Relaxed surfaces of CoNi2Cu4 (R-3m)

Miller indices refer to the conventional cell with roughly a = 2.5 Å, c = 42.9 Å. A slab's termination, or an adsorbate's site, needn't be the most stable one. Unless it was free, the lattice is the bulk crystal's, which may come from another functional.

A (0001) slab (1 Co, 4 Cu and 2 Ni atoms, net moment 3 μB), relaxed in RPBE:
7
Lattice="2.5527 0 0 -1.2764 2.2107 0 0 0 26.6899" pbc="T T F"
Cu 0 0 7.1
Cu 0 1.474 9.227
Ni 1.276 0.737 11.331
Co 0 0 13.345
Ni 0 1.474 15.359
Cu 1.276 0.737 17.463
Cu 0 0 19.59

A (0001) slab with H added as an adsorbate (4 Co, 16 Cu, 1 H and 8 Ni atoms, net moment 11.6 μB), relaxed in RPBE with the first 20 atoms held:
29
Lattice="5.1054 0 0 -2.5527 4.4214 0 0 0 26.6899" pbc="T T F"
Cu 0 0 5.85
Cu 2.553 0 5.85
Cu -1.276 2.211 5.85
Cu 1.276 2.211 5.85
Cu 0 1.474 7.977
Cu 2.553 1.474 7.977
Cu -1.276 3.685 7.977
Cu 1.276 3.685 7.977
Ni 1.276 0.737 10.081
Ni 3.829 0.737 10.081
Ni 0 2.948 10.081
Ni 2.553 2.948 10.081
Co 0 0 12.095
Co 2.553 0 12.095
Co -1.276 2.211 12.095
Co 1.276 2.211 12.095
Ni 0 1.474 14.109
Ni 2.553 1.474 14.109
Ni -1.276 3.685 14.109
Ni 1.276 3.685 14.109
Cu 3.829 0.737 16.192
Cu 0 2.948 16.192
Cu 2.553 2.948 16.192
Cu 1.276 0.737 16.29
Cu -1.276 2.211 18.291
Cu 1.276 2.213 18.404
Cu 0.002 4.42 18.404
Cu 2.551 4.42 18.404
H 1.276 3.685 19.347

A (0001) slab with H added as an adsorbate (4 Co, 16 Cu, 1 H and 8 Ni atoms, net moment 11.6 μB), relaxed in RPBE with the first 20 atoms held:
29
Lattice="5.1054 0 0 -2.5527 4.4214 0 0 0 26.6899" pbc="T T F"
Cu 0 0 5.85
Cu 2.553 0 5.85
Cu -1.276 2.211 5.85
Cu 1.276 2.211 5.85
Cu 0 1.474 7.977
Cu 2.553 1.474 7.977
Cu -1.276 3.685 7.977
Cu 1.276 3.685 7.977
Ni 1.276 0.737 10.081
Ni 3.829 0.737 10.081
Ni 0 2.948 10.081
Ni 2.553 2.948 10.081
Co 0 0 12.095
Co 2.553 0 12.095
Co -1.276 2.211 12.095
Co 1.276 2.211 12.095
Ni 0 1.474 14.109
Ni 2.553 1.474 14.109
Ni -1.276 3.685 14.109
Ni 1.276 3.685 14.109
Cu 1.276 0.737 16.16
Cu 3.829 0.734 16.234
Cu 0.003 2.949 16.234
Cu 2.55 2.949 16.234
Cu -1.276 2.211 18.337
Cu 0.001 0.001 18.39
Cu 2.552 0.001 18.39
Cu 1.276 2.209 18.39
H 1.276 0.737 19.337

A (0001) slab with S added as an adsorbate (4 Co, 16 Cu, 8 Ni and 1 S atoms, net moment 10.9 μB), relaxed in RPBE with the first 20 atoms held:
29
Lattice="5.1054 0 0 -2.5527 4.4214 0 0 0 26.6899" pbc="T T F"
Cu 0 0 5.85
Cu 2.553 0 5.85
Cu -1.276 2.211 5.85
Cu 1.276 2.211 5.85
Cu 0 1.474 7.977
Cu 2.553 1.474 7.977
Cu -1.276 3.685 7.977
Cu 1.276 3.685 7.977
Ni 1.276 0.737 10.081
Ni 3.829 0.737 10.081
Ni 0 2.948 10.081
Ni 2.553 2.948 10.081
Co 0 0 12.095
Co 2.553 0 12.095
Co -1.276 2.211 12.095
Co 1.276 2.211 12.095
Ni 0 1.474 14.109
Ni 2.553 1.474 14.109
Ni -1.276 3.685 14.109
Ni 1.276 3.685 14.109
Cu 3.829 0.737 16.2
Cu 0 2.948 16.2
Cu 2.553 2.948 16.2
Cu 1.276 0.737 16.258
Cu -1.276 2.211 18.295
Cu 0.03 0.017 18.368
Cu 2.523 0.017 18.368
Cu 1.276 2.176 18.368
S 1.276 3.685 20.015

A (0001) slab with S added as an adsorbate (4 Co, 16 Cu, 8 Ni and 1 S atoms, net moment 10.9 μB), relaxed in RPBE with the first 20 atoms held:
29
Lattice="5.1054 0 0 -2.5527 4.4214 0 0 0 26.6899" pbc="T T F"
Cu 0 0 5.85
Cu 2.553 0 5.85
Cu -1.276 2.211 5.85
Cu 1.276 2.211 5.85
Cu 0 1.474 7.977
Cu 2.553 1.474 7.977
Cu -1.276 3.685 7.977
Cu 1.276 3.685 7.977
Ni 1.276 0.737 10.081
Ni 3.829 0.737 10.081
Ni 0 2.948 10.081
Ni 2.553 2.948 10.081
Co 0 0 12.095
Co 2.553 0 12.095
Co -1.276 2.211 12.095
Co 1.276 2.211 12.095
Ni 0 1.474 14.109
Ni 2.553 1.474 14.109
Ni -1.276 3.685 14.109
Ni 1.276 3.685 14.109
Cu 1.276 0.737 16.179
Cu 3.829 0.731 16.223
Cu 0.005 2.951 16.223
Cu 2.547 2.951 16.223
Cu -1.276 2.211 18.331
Cu 1.276 2.237 18.363
Cu 0.022 4.408 18.363
Cu 2.53 4.408 18.363
S 1.276 0.737 20.025
